Relaxed structures: Pnma BaCl2(100) on Fm-3m PbS(100)

2 cells of BaCl2(100) on 5 of PbS(100), with [001] along [01-3]; the film is strained by −0.2% and −0.2% in the plane and +0.3% along its normal. The learned potential PET-MAD placed the film on the substrate, for up to three pairs of terminations. DFT then relaxed up to 6 Å on each side of the interface, with the rest of the substrate held and the rest of the film rigid, and the same atoms of each slab alone.

The interface (20 Ba, 40 Cl, 40 Pb and 40 S atoms), relaxed in r2SCAN+rVV10:
140
Lattice="4.2033 8.4066 0 -8.4066 4.2033 0 0 0 56" pbc="T T F"
Pb -2.097 2.104 6.971
S -8.4 4.211 7.017
S -4.197 4.211 7.017
S 0.006 4.211 7.017
Pb -6.3 6.307 6.971
Pb -2.097 6.307 6.971
Pb 2.106 6.307 6.971
S -4.197 8.414 7.017
S 0.006 8.414 7.017
Pb -2.097 10.511 6.971
S -2.096 2.099 9.748
S -6.3 6.302 9.748
S -2.096 6.302 9.748
S 2.107 6.302 9.748
S -2.096 10.505 9.748
Pb -4.201 4.201 9.792
Pb 0.003 4.201 9.792
Pb -4.201 8.404 9.792
Pb 0.003 8.404 9.792
Pb -4.201 12.607 9.792
S 0 0 12.901
Pb -2.102 2.102 12.901
S -4.203 4.203 12.901
S 0 4.203 12.901
Pb -6.305 6.305 12.901
Pb -2.102 6.305 12.901
Pb 2.102 6.305 12.901
S -4.203 8.407 12.901
S 0 8.407 12.901
Pb -2.102 10.508 12.901
Pb 0 0 15.873
S -2.102 2.102 15.873
Pb -4.203 4.203 15.873
Pb 0 4.203 15.873
S -6.305 6.305 15.873
S -2.102 6.305 15.873
S 2.102 6.305 15.873
Pb -4.203 8.407 15.873
Pb 0 8.407 15.873
S -2.102 10.508 15.873
S 0 0 18.845
Pb -2.102 2.102 18.845
S -4.203 4.203 18.845
S 0 4.203 18.845
Pb -6.305 6.305 18.845
Pb -2.102 6.305 18.845
Pb 2.102 6.305 18.845
S -4.203 8.407 18.845
S 0 8.407 18.845
Pb -2.102 10.508 18.845
Pb 0 0 21.817
S -2.102 2.102 21.817
Pb -4.203 4.203 21.817
Pb 0 4.203 21.817
S -6.305 6.305 21.817
S -2.102 6.305 21.817
S 2.102 6.305 21.817
Pb -4.203 8.407 21.817
Pb 0 8.407 21.817
S -2.102 10.508 21.817
S 0.022 4.197 24.842
Pb -2.09 2.129 24.893
S -4.177 4.205 24.873
Pb -6.302 6.271 24.865
Pb -2.071 6.297 24.879
Pb 2.095 6.301 24.931
S 4.173 8.394 24.869
Pb -2.108 10.531 24.887
S -4.218 8.399 24.952
S 0.029 8.429 24.96
S -2.152 10.487 27.65
Pb 0.059 4.172 27.712
Pb -4.16 4.254 27.737
S -6.281 6.245 27.657
S -2.047 6.327 27.656
Pb -4.194 8.361 27.708
Pb 4.164 8.399 27.717
Pb -0.019 8.505 27.732
S -2.1 2.122 27.8
S 2.098 6.276 27.864
Cl 0.736 3.376 30.574
Cl -3.513 5.38 30.587
Cl 3.432 8.455 30.803
Cl -0.822 10.529 30.851
Ba -2.117 2.773 31.684
Ba -6.304 4.902 31.796
Ba 2.04 5.939 31.815
Ba -2.15 8.009 31.91
Cl -0.808 5.468 32.694
Cl -5.004 7.604 32.687
Cl 0.862 8.688 33.449
Cl -3.351 10.804 33.481
Cl 0.178 2.127 34.034
Cl -4.025 4.244 34.059
Cl 1.854 5.495 34.907
Cl -2.347 7.595 34.937
Ba 3.163 8.103 35.74
Ba -1.04 10.205 35.74
Ba -1.04 4.951 35.757
Ba -5.244 7.052 35.757
Cl -2.351 2.328 36.589
Cl -6.554 4.429 36.589
Cl 0.18 7.39 37.474
Cl -4.024 9.492 37.474
Cl 0.845 3.461 37.942
Cl -3.358 5.562 37.942
Cl 3.376 8.525 38.832
Cl -0.828 10.627 38.832
Ba -2.138 2.748 39.681
Ba -6.341 4.849 39.681
Ba 2.067 5.901 39.662
Ba -2.136 8.002 39.662
Cl -0.828 5.372 40.509
Cl -5.031 7.473 40.509
Cl 0.846 8.714 41.4
Cl -3.357 10.816 41.4
Cl 0.18 2.137 41.868
Cl -4.024 4.238 41.868
Cl 1.853 5.479 42.753
Cl -2.35 7.581 42.753
Ba -1.04 4.951 43.601
Ba -5.244 7.052 43.601
Ba 3.163 8.103 43.584
Ba -1.04 10.205 43.584
Cl -2.343 2.346 44.403
Cl -6.546 4.447 44.403
Cl 0.164 7.361 45.346
Cl -4.039 9.463 45.346
Cl 0.855 3.487 45.9
Cl -3.348 5.588 45.9
Cl 3.418 8.613 46.636
Cl -0.785 10.714 46.636
Ba -2.131 2.767 47.443
Ba -6.334 4.869 47.443
Ba 2.101 5.983 47.711
Ba -2.103 8.084 47.711
Cl -0.878 5.282 48.691
Cl -5.081 7.384 48.691
Cl 0.808 8.637 48.942
Cl -3.396 10.739 48.942

The strained slab of Pnma BaCl2(100) alone (20 Ba and 40 Cl atoms), relaxed in r2SCAN+rVV10:
60
Lattice="4.2033 8.4066 0 -8.4066 4.2033 0 0 0 32" pbc="T T F"
Cl 0.804 3.372 6.728
Cl -3.399 5.474 6.728
Cl 3.324 8.422 6.974
Cl -0.879 10.524 6.974
Ba -2.103 2.818 7.959
Ba -6.307 4.92 7.959
Ba 2.073 5.909 8.229
Ba -2.13 8.01 8.229
Cl -0.785 5.448 9.034
Cl -4.988 7.55 9.034
Cl 0.853 8.728 9.771
Cl -3.35 10.83 9.771
Cl 0.163 2.099 10.324
Cl -4.04 4.2 10.324
Cl 1.861 5.49 11.269
Cl -2.342 7.591 11.269
Ba -1.04 4.942 12.087
Ba -5.244 7.043 12.087
Ba 3.163 8.094 12.07
Ba -1.04 10.196 12.07
Cl -2.351 2.319 12.918
Cl -6.555 4.42 12.918
Cl 0.18 7.381 13.804
Cl -4.024 9.483 13.804
Cl 0.845 3.451 14.271
Cl -3.358 5.553 14.271
Cl 3.375 8.516 15.162
Cl -0.828 10.618 15.162
Ba -2.138 2.738 16.01
Ba -6.341 4.84 16.01
Ba 2.067 5.892 15.991
Ba -2.137 7.993 15.991
Cl -0.828 5.363 16.839
Cl -5.031 7.464 16.839
Cl 0.846 8.705 17.73
Cl -3.358 10.807 17.73
Cl 0.179 2.128 18.198
Cl -4.024 4.229 18.198
Cl 1.853 5.47 19.083
Cl -2.351 7.572 19.083
Ba -1.04 4.942 19.931
Ba -5.244 7.043 19.931
Ba 3.163 8.094 19.914
Ba -1.04 10.196 19.914
Cl -2.343 2.337 20.733
Cl -6.546 4.438 20.733
Cl 0.164 7.352 21.675
Cl -4.039 9.454 21.675
Cl 0.855 3.478 22.23
Cl -3.348 5.579 22.23
Cl 3.418 8.604 22.965
Cl -0.785 10.705 22.965
Ba -2.131 2.758 23.773
Ba -6.334 4.859 23.773
Ba 2.1 5.973 24.041
Ba -2.103 8.075 24.041
Cl -0.878 5.273 25.021
Cl -5.082 7.375 25.021
Cl 0.808 8.628 25.272
Cl -3.396 10.73 25.272
